Relaxed structures from a DFT study of one H2O molecule on free-standing monolayer 1H-WS2 with two S vacancies, one in each face and as close as they can be

They can include metastable forms, forms that only their symmetry keeps from distorting, and reference structures, such as a clean host or a free molecule. Many lattices were held, and may come from another functional. Learned potentials proposed many of the starting structures, and made any amorphous part.

A sheet (2 H, 1 O, 52 S and 27 W atoms), relaxed in r2SCAN+rVV10:
82
Lattice="14.2861 8.2481 0 -14.2861 8.2481 0 0 0 17" pbc="T T F"
S -1.517 2.712 5.668
S 1.57 2.711 5.667
S -4.723 2.813 5.665
S 4.776 2.813 5.664
S -3.139 5.541 5.666
S 0.027 5.536 5.668
S 3.191 5.542 5.664
S -9.529 5.587 5.67
S -6.329 5.572 5.667
S 6.381 5.572 5.665
S 9.581 5.586 5.668
S -11.203 8.335 5.667
S -7.941 8.324 5.665
S -4.736 8.318 5.668
S -1.56 8.313 5.667
S 1.612 8.314 5.667
S 4.788 8.32 5.668
S 7.993 8.325 5.665
S 11.255 8.334 5.668
S -6.319 11.072 5.665
S -3.129 11.091 5.665
S 0.026 11.083 5.666
S 3.181 11.092 5.666
S 6.37 11.073 5.666
S -1.488 13.909 5.667
S 1.541 13.911 5.668
W -1.391 0.889 7.221
W 1.446 0.891 7.222
W -6.321 3.735 7.223
W -3.127 3.696 7.223
W 0.028 3.677 7.222
W 3.18 3.697 7.221
W 6.373 3.735 7.221
W -11.139 6.517 7.224
W -7.928 6.493 7.223
W -4.73 6.476 7.223
W -1.558 6.468 7.223
W 1.611 6.468 7.222
W 4.783 6.477 7.221
W 7.981 6.492 7.221
W 11.191 6.515 7.223
W -9.544 9.236 7.221
W -6.335 9.235 7.222
W -3.143 9.245 7.222
W 0.026 9.239 7.223
W 3.195 9.246 7.223
W 6.387 9.236 7.222
W 9.596 9.236 7.222
W -4.722 11.996 7.221
W -1.538 12.023 7.222
W 1.59 12.025 7.223
W 4.774 11.997 7.223
W 0.026 14.927 7.222
S -1.516 2.711 8.776
S 1.572 2.713 8.776
S -4.724 2.812 8.779
S 4.776 2.813 8.778
S -3.139 5.541 8.779
S 0.027 5.536 8.777
S 3.192 5.541 8.779
S -9.529 5.588 8.777
S -6.329 5.572 8.779
S 6.381 5.572 8.777
S 9.58 5.586 8.776
S -11.202 8.337 8.778
S -7.941 8.325 8.779
S -4.736 8.32 8.776
S -1.561 8.314 8.778
S 1.612 8.313 8.779
S 4.789 8.319 8.776
S 7.993 8.324 8.778
S 11.255 8.334 8.776
S -6.319 11.072 8.777
S -3.129 11.091 8.779
S 0.026 11.083 8.78
S 3.181 11.092 8.78
S 6.371 11.072 8.779
S -1.488 13.908 8.777
S 1.539 13.911 8.779
H -0.017 0.111 9.942
O -14.156 8.196 10.887
H -0.455 0.571 11.336

A sheet (2 H, 1 O, 52 S and 27 W atoms), relaxed in r2SCAN+rVV10:
82
Lattice="14.2861 8.2481 0 -14.2861 8.2481 0 0 0 17" pbc="T T F"
S -4.744 2.737 6.616
S 1.597 2.678 6.645
S 4.758 2.746 6.645
S -9.555 5.524 6.622
S -6.354 5.497 6.612
S -3.161 5.464 6.61
S 0.006 5.456 6.621
S 3.17 5.477 6.628
S 6.345 5.497 6.628
S 9.518 5.497 6.63
S -4.762 8.241 6.615
S -1.586 8.24 6.607
S 1.583 8.245 6.61
S 7.947 8.246 6.62
S 11.153 8.207 6.598
S -11.161 8.288 6.643
S -7.955 8.255 6.63
S 4.755 8.251 6.615
S -6.353 10.996 6.628
S -3.171 11.01 6.618
S -0.001 11.023 6.613
S 3.152 11.028 6.609
S 6.343 11.003 6.609
S -1.604 13.811 6.595
S -1.554 2.616 6.653
S 1.494 13.846 6.65
H -13.971 8.403 7.209
W -3.152 3.631 8.18
W 0.026 3.615 8.188
W 3.169 3.652 8.207
W 6.35 3.666 8.194
W -7.945 6.416 8.178
W -4.753 6.398 8.168
W -1.583 6.397 8.166
W 1.583 6.407 8.175
W 4.755 6.417 8.181
W 7.933 6.417 8.185
W 11.105 6.415 8.199
W -11.137 6.464 8.189
W 12.72 8.992 8.183
W -9.536 9.166 8.207
W -6.35 9.159 8.181
W -3.169 9.163 8.168
W -0.003 9.171 8.165
W 3.163 9.181 8.167
W 6.349 9.17 8.17
W 9.548 9.152 8.175
W -4.762 11.912 8.184
W -1.585 11.945 8.171
W 4.748 11.927 8.168
W 7.939 11.909 8.168
W 1.569 11.953 8.177
W -0.136 14.781 8.173
W -12.69 9.16 8.26
O 0.003 0.005 9.436
S -4.752 2.743 9.727
S -1.56 2.664 9.729
S -6.347 5.492 9.728
S -3.162 5.474 9.728
S -0.003 5.475 9.729
S 3.169 5.506 9.745
S 6.343 5.508 9.746
S -7.931 8.241 9.746
S -4.751 8.235 9.728
S -1.583 8.241 9.722
S 1.581 8.253 9.725
S 4.753 8.263 9.728
S 7.939 8.259 9.733
S -6.344 10.989 9.746
S -3.161 10.998 9.73
S -0.001 11.012 9.723
S 3.157 11.021 9.727
S 6.343 11.005 9.725
S 1.524 13.817 9.724
S 4.742 13.754 9.732
S 1.58 2.753 9.79
S 4.768 2.753 9.763
S 9.511 5.492 9.754
S -11.106 8.238 9.794
S 11.132 8.252 9.764
S -1.57 13.77 9.757
H -0.021 16.478 10.406

A sheet (2 H, 1 O, 52 S and 27 W atoms), relaxed in r2SCAN+rVV10:
82
Lattice="14.2861 8.2481 0 -14.2861 8.2481 0 0 0 17" pbc="T T F"
S -1.539 2.635 5.687
S 1.548 2.635 5.688
S -6.351 5.495 5.685
S -3.16 5.465 5.684
S 0.004 5.458 5.688
S 3.169 5.464 5.684
S 6.36 5.495 5.685
S -7.963 8.248 5.684
S -4.758 8.243 5.687
S -1.582 8.236 5.685
S 1.591 8.236 5.685
S 4.767 8.243 5.686
S 7.972 8.248 5.683
S -11.224 8.258 5.686
S 11.233 8.257 5.685
S -9.532 10.985 5.684
S -6.34 10.996 5.685
S -3.15 11.016 5.684
S 0.004 11.006 5.684
S 3.159 11.015 5.683
S 6.349 10.996 5.684
S 9.542 10.985 5.684
S -4.727 13.759 5.687
S -1.51 13.834 5.686
S 1.519 13.834 5.686
S 4.736 13.759 5.687
W -3.149 3.62 7.242
W 0.004 3.6 7.242
W 3.158 3.62 7.242
W -7.95 6.416 7.24
W -4.752 6.4 7.241
W -1.58 6.391 7.242
W 1.589 6.391 7.241
W 4.761 6.4 7.241
W 7.959 6.416 7.241
W -12.863 9.061 7.24
W 12.871 9.061 7.24
W -9.566 9.16 7.24
W -6.357 9.159 7.241
W -3.165 9.169 7.241
W 0.005 9.162 7.241
W 3.174 9.169 7.24
W 6.366 9.159 7.24
W 9.575 9.16 7.24
W -7.935 11.907 7.241
W -4.743 11.921 7.241
W -1.559 11.948 7.241
W 1.568 11.948 7.241
W 4.752 11.92 7.24
W 7.944 11.907 7.24
W -3.117 14.688 7.242
W 3.126 14.688 7.242
W 0.005 14.85 7.241
S -1.54 2.634 8.796
S 1.547 2.634 8.796
S -6.351 5.495 8.797
S -3.161 5.465 8.798
S 0.004 5.459 8.796
S 3.17 5.465 8.798
S 6.36 5.496 8.797
S -7.962 8.248 8.797
S -4.758 8.243 8.795
S -1.582 8.237 8.797
S 1.591 8.237 8.797
S 4.767 8.243 8.795
S 7.972 8.248 8.797
S -11.223 8.259 8.796
S 11.232 8.26 8.796
S -9.531 10.984 8.798
S -6.34 10.996 8.797
S -3.15 11.015 8.798
S 0.005 11.007 8.798
S 3.16 11.015 8.798
S 6.349 10.996 8.796
S 9.54 10.984 8.798
S -4.727 13.759 8.796
S -1.509 13.834 8.797
S 1.518 13.833 8.797
S 4.736 13.758 8.795
H -0.001 0.045 9.937
O -0.016 16.344 10.887
H 0.075 0.707 11.317

A sheet (2 H, 1 O, 52 S and 27 W atoms), relaxed in r2SCAN+rVV10:
82
Lattice="14.2861 8.2481 0 -14.2861 8.2481 0 0 0 17" pbc="T T F"
S -1.534 2.64 5.648
S 1.552 2.64 5.649
S -4.74 2.741 5.645
S -9.545 5.515 5.649
S -6.346 5.501 5.646
S -3.155 5.47 5.645
S 0.009 5.464 5.649
S 3.174 5.469 5.647
S 6.365 5.5 5.648
S -4.753 8.249 5.649
S -1.577 8.243 5.647
S 1.596 8.242 5.648
S 4.772 8.247 5.649
S -11.218 8.262 5.649
S -7.958 8.254 5.646
S 7.977 8.252 5.646
S 11.238 8.264 5.647
S -9.527 10.99 5.647
S -6.335 11.002 5.648
S -3.145 11.022 5.646
S 0.009 11.012 5.646
S 3.164 11.02 5.646
S 6.354 11 5.647
S -1.505 13.84 5.648
S 1.525 13.838 5.649
S -4.721 13.765 5.651
W -1.411 0.82 7.202
W -3.144 3.626 7.202
W 0.007 3.605 7.203
W 3.163 3.625 7.204
W -6.337 3.664 7.202
W -11.155 6.443 7.204
W -7.945 6.421 7.203
W -4.747 6.405 7.202
W -1.575 6.397 7.202
W 1.593 6.396 7.203
W 4.766 6.404 7.204
W 7.965 6.422 7.204
W -12.859 9.065 7.201
W -9.56 9.165 7.204
W -6.351 9.165 7.203
W -3.159 9.175 7.203
W 0.009 9.168 7.203
W 3.179 9.174 7.203
W 6.371 9.164 7.203
W 9.58 9.165 7.202
W -7.929 11.912 7.204
W -4.738 11.927 7.204
W 4.758 11.925 7.203
W -1.554 11.954 7.203
W 1.573 11.952 7.203
W -3.111 14.695 7.205
W 0.01 14.856 7.203
S -1.537 2.64 8.757
S 1.55 2.639 8.757
S -4.74 2.742 8.759
S -9.544 5.514 8.757
S -6.345 5.501 8.758
S -3.155 5.47 8.759
S 0.008 5.463 8.757
S 3.174 5.47 8.761
S 6.365 5.501 8.76
S -4.752 8.248 8.757
S -1.577 8.242 8.759
S 1.596 8.242 8.759
S 4.772 8.248 8.757
S -11.219 8.263 8.757
S -7.957 8.253 8.76
S 7.978 8.254 8.76
S 11.239 8.267 8.758
S -9.526 10.99 8.761
S -6.334 11.001 8.76
S -3.145 11.021 8.761
S 0.009 11.012 8.76
S 3.165 11.02 8.76
S 6.355 11 8.758
S -4.72 13.766 8.759
S -1.503 13.841 8.759
S 1.523 13.837 8.759
H 0.094 0.061 9.919
O 14.118 8.18 10.844
H 0.449 0.47 11.355
